Relaxed surfaces of LaF3 (Pnma)

Miller indices refer to the conventional cell with roughly a = 7.0 Å, b = 7.3 Å, c = 4.5 Å. A slab's termination, or an adsorbate's site, needn't be the most stable one. Unless it was free, the lattice is the bulk crystal's, which may come from another functional.

A (111) slab (48 F and 16 La atoms), relaxed in r2SCAN:
64
Lattice="8.3003 0 0 2.4042 8.2315 0 0 0 29.0627" pbc="T T F"
F 7.31 7.277 7.926
F 1.108 1.262 8.365
F 7.335 3.832 8.535
F 4.942 5.74 8.498
F 4.745 1.358 8.961
F 2.948 3.661 9.014
La 5.191 7.969 9.009
La 8.935 7.864 9.427
La 5.251 3.643 9.645
La 9.128 3.199 9.961
F 7.083 1.782 10.124
F 3.016 7.404 10.055
F 9.353 5.665 10.266
F 6.881 7.296 10.599
F 2.509 1.442 10.65
F 7.136 4.275 11.199
F 4.729 5.413 11.189
F 4.939 2.454 11.835
F 2.441 3.904 11.793
F 9.248 7.922 11.788
F 8.782 2.131 12.264
La 2.691 6.241 12.268
F 4.688 7.697 12.446
La 6.568 6.074 12.735
La 2.822 1.791 13.032
F 4.69 0.158 13.323
La 6.688 1.603 13.386
F 8.914 5.646 13.419
F 4.435 5.445 13.859
F 2.45 8.031 13.924
F 6.879 3.962 13.95
F 4.687 2.49 14.536
F 2.297 3.64 14.527
F 8.405 2.169 15.113
F 6.938 6.331 15.139
F 2.549 0.685 15.203
F 6.37 0.484 15.644
La 8.596 4.528 15.677
F 2.294 5.972 15.74
La 4.162 4.339 16.031
La 0.416 0.056 16.327
F 4.7 6.664 16.617
F 6.502 3.999 16.799
La 6.697 8.121 16.795
F 2.045 3.677 17.228
F 4.543 2.226 17.269
F 8.441 6.439 17.274
F 2.255 0.717 17.874
F 8.148 1.856 17.863
F 4.475 4.689 18.412
F 2.507 7.066 18.463
F 5.932 0.465 18.796
F 8.201 4.348 18.938
F 6.372 6.958 19.008
La 6.156 2.932 19.101
La 1.733 2.487 19.418
La 8.754 6.498 19.635
F 4.036 2.469 20.048
F 2.239 4.773 20.102
La 4.197 6.393 20.054
F 7.95 2.298 20.528
F 2.042 0.391 20.565
F 5.876 4.868 20.698
F 2.078 7.085 21.137

A (320) slab (72 F and 24 La atoms), relaxed in r2SCAN:
96
Lattice="4.4672 0 0 0 26.0384 0 0 0 28.9468" pbc="T T F"
F 0.362 0.171 7.916
F 2.643 2.328 8.004
F 2.766 22.752 8.671
La 0.392 2.46 8.84
F 2.154 18.259 8.938
F 4.407 20.3 9.031
F 1.498 4.501 9.242
La 4.151 24.527 9.363
F 4.026 14.762 9.711
La 2.151 20.586 9.795
F 0.111 10.334 9.905
F 2.36 12.313 10.089
F 1.947 25.185 10.113
F 4.054 0.785 10.346
F 0.628 22.593 10.337
La 2.643 16.542 10.405
F 2.531 6.912 10.647
F 1.771 2.281 10.758
F 4.06 3.907 10.841
La 0.152 12.622 10.839
F 0.395 17.172 11.134
La 3.991 8.617 11.319
F 1.7 14.59 11.409
F 2.786 18.839 11.389
La 1.902 4.685 11.579
F 4.088 24.623 11.744
F 0.602 20.307 11.768
F 2.707 21.958 11.855
F 1.779 9.198 12.14
La 2.496 0.516 12.213
F 0.29 6.492 12.17
F 3.91 10.846 12.395
F 1.656 12.279 12.845
F 2.712 16.618 12.792
La 0.428 22.536 12.784
F 4.074 13.941 12.91
F 0.279 1.055 13.086
F 2.601 2.774 13.191
La 4.336 18.504 13.225
F 1.901 24.448 13.248
F 0.385 4.257 13.606
F 2.434 5.972 13.725
F 3.911 8.559 13.716
La 1.911 14.477 13.868
F 2.069 19.084 14.125
La 2.402 10.487 14.273
F 0.439 16.396 14.28
F 4.215 20.735 14.268
F 2.673 0.52 14.666
La 0.168 6.429 14.673
F 1.981 22.219 14.678
F 4.303 23.87 14.822
La 4.144 2.438 15.079
F 1.677 8.356 15.231
F 0.201 10.944 15.222
F 2.619 12.659 15.341
F 4.135 18.506 15.699
La 2.102 24.45 15.722
F 0.368 14.142 15.756
F 2.513 15.861 15.861
F 1.84 2.974 16.037
F 3.89 4.636 16.102
F 0.479 0.297 16.155
La 2.662 20.418 16.163
F 1.677 6.069 16.552
La 0.262 16.4 16.734
F 4.013 7.718 16.807
F 2.523 10.424 16.777
F 0.474 20.996 17.092
F 1.855 18.331 17.203
F 2.835 22.647 17.179
La 4.136 12.231 17.368
F 3.934 2.326 17.538
La 1.758 8.298 17.628
F 0.552 24.115 17.558
F 2.628 25.782 17.813
La 2.386 4.294 18.108
F 1.827 13.008 18.105
F 4.005 14.635 18.189
F 0.298 10.003 18.3
La 0.409 0.373 18.542
F 1.821 16.131 18.601
F 2.862 20.361 18.609
F 4.181 17.769 18.834
F 0.126 4.602 18.858
F 2.345 6.582 19.042
F 1.793 2.154 19.236
La 4.385 22.368 19.152
La 1.918 18.427 19.584
F 3.731 12.415 19.705
F 2.174 22.654 19.916
F 4.388 24.695 20.009
La 2.626 14.455 20.106
F 0.533 20.202 20.275
F 0.409 14.587 20.942
F 2.596 16.744 21.031

A (310) slab (60 F and 20 La atoms), relaxed in r2SCAN:
80
Lattice="4.4672 0 0 0 23.0473 0 0 0 28.0659" pbc="T T F"
F 2.199 0.56 7.878
F 3.952 3.091 8.245
F 2.069 6.689 8.428
La 0.054 0.773 8.847
F 4.318 8.593 9.115
La 2.572 4.668 9.366
F 2.672 11.046 9.412
F 0.161 14.586 9.505
F 3.877 21.699 9.528
F 1.682 2.458 9.784
La 2.058 8.718 9.93
F 2.396 16.49 10.119
F 0.33 5.027 10.24
F 3.992 18.936 10.425
La 4.075 12.622 10.531
F 1.667 22.905 10.528
La 0.193 16.651 10.926
F 2.705 6.559 10.951
F 0.523 10.454 10.99
F 4.073 1.476 11.093
La 2.628 20.654 11.335
F 1.867 12.99 11.432
F 2.666 4.038 11.673
F 0.517 7.874 11.749
F 1.738 18.476 11.907
La 1.897 1.7 12.134
F 3.995 14.543 12.057
F 2.6 9.436 12.3
F 0.334 21.053 12.345
La 4.268 5.743 12.621
F 1.744 15.86 12.783
F 3.987 12.03 12.872
F 2.644 22.595 12.963
F 0.402 3.429 13.066
F 4.147 17.448 13.245
La 0.319 9.774 13.34
F 1.995 6.045 13.637
F 2.711 20.074 13.746
F 0.352 0.89 13.825
La 2.492 13.773 13.824
F 4.115 7.604 14.241
La 1.975 17.768 14.242
F 1.756 11.467 14.32
F 2.472 2.449 14.429
La 4.149 21.768 14.726
F 0.32 14.093 14.821
F 4.065 5.065 15
F 1.823 8.946 15.103
F 0.48 19.511 15.194
F 2.723 15.681 15.283
La 0.199 2.75 15.445
F 4.133 10.488 15.72
F 1.867 22.105 15.766
La 2.57 6.794 15.931
F 0.472 16.998 16.009
F 2.729 13.065 16.158
F 3.95 0.62 16.317
F 1.801 4.456 16.393
F 2.6 18.551 16.633
La 1.839 10.887 16.731
F 0.394 7.017 16.973
F 1.762 1.935 17.115
La 4.274 14.89 17.14
F 3.944 21.088 17.076
F 2.801 8.636 17.538
La 0.392 18.919 17.534
F 0.475 12.605 17.641
F 4.137 3.467 17.826
F 2.071 15.051 17.947
La 2.409 22.823 18.136
F 2.786 6.036 18.282
F 0.59 9.842 18.538
F 4.306 16.955 18.561
La 1.896 3.826 18.7
F 1.795 20.495 18.654
F 0.149 22.948 18.951
La 4.413 7.721 19.219
F 2.398 1.805 19.638
F 0.515 5.403 19.821
F 2.268 7.934 20.188
